Relaxed structures: Fm-3m TiN(100) on F-43m GaSb(110)

6 cells of TiN(100) on 2 of GaSb(110), with [011] along [001]; the film is strained by +2.1% and −3.8% in the plane and +0.4% along its normal. The learned potential PET-MAD placed the film on the substrate, for up to three pairs of terminations. DFT then relaxed up to 6 Å on each side of the interface, with the rest of the substrate held and the rest of the film rigid, and the same atoms of each slab alone.

The interface (22 Ga, 36 N, 22 Sb and 36 Ti atoms), relaxed in r2SCAN+rVV10:
116
Lattice="0 6.1097 0 -8.6404 0 0 0 0 50.4" pbc="T T F"
Sb -6.486 1.736 7.473
Sb -2.166 1.736 7.473
Ga -4.328 0.458 8.253
Ga -0.007 0.458 8.253
Ga -6.476 3.026 9.811
Ga -2.155 3.026 9.811
Sb -8.637 4.568 9.939
Sb -4.317 4.568 9.939
Sb -6.477 1.552 12.046
Sb -2.157 1.552 12.046
Ga -8.637 0.015 12.082
Ga -4.317 0.015 12.082
Ga -6.48 3.055 14.228
Ga -2.16 3.055 14.228
Sb -4.32 4.582 14.228
Sb 0 4.582 14.228
Ga -4.32 0 16.388
Ga 0 0 16.388
Sb -6.48 1.527 16.388
Sb -2.16 1.527 16.388
Ga -6.48 3.055 18.548
Ga -2.16 3.055 18.548
Sb -4.32 4.582 18.548
Sb 0 4.582 18.548
Ga -4.32 0 20.708
Ga 0 0 20.708
Sb -6.48 1.527 20.708
Sb -2.16 1.527 20.708
Ga -6.48 3.055 22.868
Ga -2.16 3.055 22.868
Sb -4.32 4.582 22.868
Sb 0 4.582 22.868
Ga -0.001 0.033 25.003
Sb -6.468 1.54 25.041
Sb -2.174 1.54 25.041
Ga -4.321 6.099 25.039
Sb -0.002 4.539 27.126
Ga -6.435 3.072 27.206
Ga -2.21 3.072 27.207
Sb -4.322 4.658 27.26
Ga -0.001 0.382 28.838
Sb -6.438 1.632 29.438
Sb -2.205 1.63 29.438
Ga -4.322 5.956 29.605
N -0.007 0.714 32.25
Ti -7.195 2.257 32.247
Ti -1.459 2.258 32.247
N -0.007 3.786 32.22
N -5.763 0.712 32.337
N -2.891 0.712 32.336
N -5.763 3.788 32.271
N -2.891 3.788 32.271
Ti -4.327 5.285 32.261
Ti -4.327 2.252 32.357
Ti -7.203 5.307 32.364
Ti -1.451 5.307 32.364
N -7.205 2.255 34.346
N -1.449 2.255 34.347
Ti -5.766 0.723 34.396
Ti -2.888 0.723 34.396
Ti -0.007 0.755 34.388
N -4.327 2.252 34.359
Ti -5.767 3.777 34.399
Ti -2.887 3.777 34.399
Ti -0.007 3.751 34.387
N -7.214 5.305 34.353
N -4.327 5.302 34.377
N -1.44 5.305 34.353
N -5.767 0.724 36.527
N -2.887 0.724 36.527
N -0.007 0.726 36.517
Ti -7.208 2.252 36.476
Ti -4.327 2.254 36.468
Ti -1.446 2.252 36.476
N -5.768 3.781 36.523
N -2.886 3.781 36.523
N -0.007 3.779 36.515
Ti -7.209 5.306 36.463
Ti -4.327 5.309 36.492
Ti -1.445 5.306 36.463
Ti -5.767 0.726 38.633
Ti -2.887 0.726 38.633
Ti -0.007 0.726 38.633
N -7.206 2.252 38.604
N -4.326 2.252 38.604
N -1.446 2.252 38.604
Ti -5.767 3.781 38.633
Ti -2.887 3.781 38.633
Ti -0.007 3.781 38.633
N -7.206 5.307 38.604
N -4.326 5.307 38.604
N -1.446 5.307 38.604
N -5.766 0.724 40.738
N -2.886 0.724 40.738
N -0.005 0.724 40.738
Ti -7.208 2.251 40.719
Ti -4.327 2.251 40.719
Ti -1.447 2.251 40.719
N -5.766 3.779 40.738
N -2.886 3.779 40.738
N -0.005 3.779 40.738
Ti -7.208 5.306 40.719
Ti -4.327 5.306 40.719
Ti -1.447 5.306 40.719
Ti -5.766 0.723 42.726
Ti -2.886 0.723 42.726
Ti -0.006 0.723 42.726
Ti -5.766 3.778 42.726
Ti -2.886 3.778 42.726
Ti -0.006 3.778 42.726
N -7.205 2.253 42.916
N -4.325 2.253 42.916
N -1.445 2.253 42.916
N -7.205 5.308 42.916
N -4.325 5.308 42.916
N -1.445 5.308 42.916

The strained slab of Fm-3m TiN(100) alone (36 N and 36 Ti atoms), relaxed in r2SCAN+rVV10:
72
Lattice="0 6.1097 0 -8.6404 0 0 0 0 24" pbc="T T F"
N -5.767 0.733 6.655
N -2.886 0.733 6.655
N -0.006 0.733 6.654
N -5.766 3.787 6.654
N -2.887 3.788 6.654
N -0.006 3.788 6.655
Ti -7.207 2.26 6.832
Ti -4.326 2.26 6.832
Ti -1.446 2.26 6.832
Ti -7.207 5.315 6.832
Ti -4.326 5.315 6.832
Ti -1.446 5.315 6.832
N -7.207 2.26 8.811
N -4.326 2.26 8.811
N -1.446 2.26 8.811
N -7.207 5.315 8.811
N -4.326 5.315 8.811
N -1.446 5.315 8.811
Ti -5.766 0.733 8.853
Ti -2.886 0.733 8.853
Ti -0.006 0.733 8.853
Ti -5.766 3.788 8.853
Ti -2.886 3.788 8.853
Ti -0.006 3.788 8.853
Ti -7.206 2.26 10.905
Ti -4.326 2.26 10.905
Ti -1.446 2.26 10.905
Ti -7.206 5.315 10.905
Ti -4.326 5.315 10.905
Ti -1.446 5.315 10.905
N -5.766 0.733 10.969
N -2.886 0.733 10.969
N -0.006 0.733 10.969
N -5.766 3.788 10.969
N -2.886 3.788 10.969
N -0.006 3.787 10.969
N -7.205 2.26 13.047
N -4.325 2.26 13.047
N -1.445 2.26 13.047
N -7.205 5.315 13.047
N -4.325 5.315 13.047
N -1.445 5.315 13.047
Ti -5.767 0.734 13.076
Ti -2.887 0.734 13.076
Ti -0.006 0.734 13.076
Ti -5.767 3.789 13.076
Ti -2.887 3.789 13.076
Ti -0.006 3.789 13.076
N -5.765 0.732 15.182
N -2.885 0.732 15.182
N -0.005 0.732 15.182
Ti -7.207 2.259 15.162
Ti -4.327 2.259 15.162
Ti -1.447 2.259 15.162
N -5.765 3.787 15.182
N -2.885 3.787 15.182
N -0.005 3.787 15.182
Ti -7.207 5.314 15.162
Ti -4.327 5.314 15.162
Ti -1.447 5.314 15.162
Ti -5.765 0.731 17.17
Ti -2.885 0.731 17.17
Ti -0.005 0.731 17.17
Ti -5.765 3.786 17.17
Ti -2.885 3.786 17.17
Ti -0.005 3.786 17.17
N -7.205 2.261 17.359
N -4.324 2.261 17.359
N -1.444 2.261 17.359
N -7.205 5.316 17.359
N -4.324 5.316 17.359
N -1.444 5.316 17.359
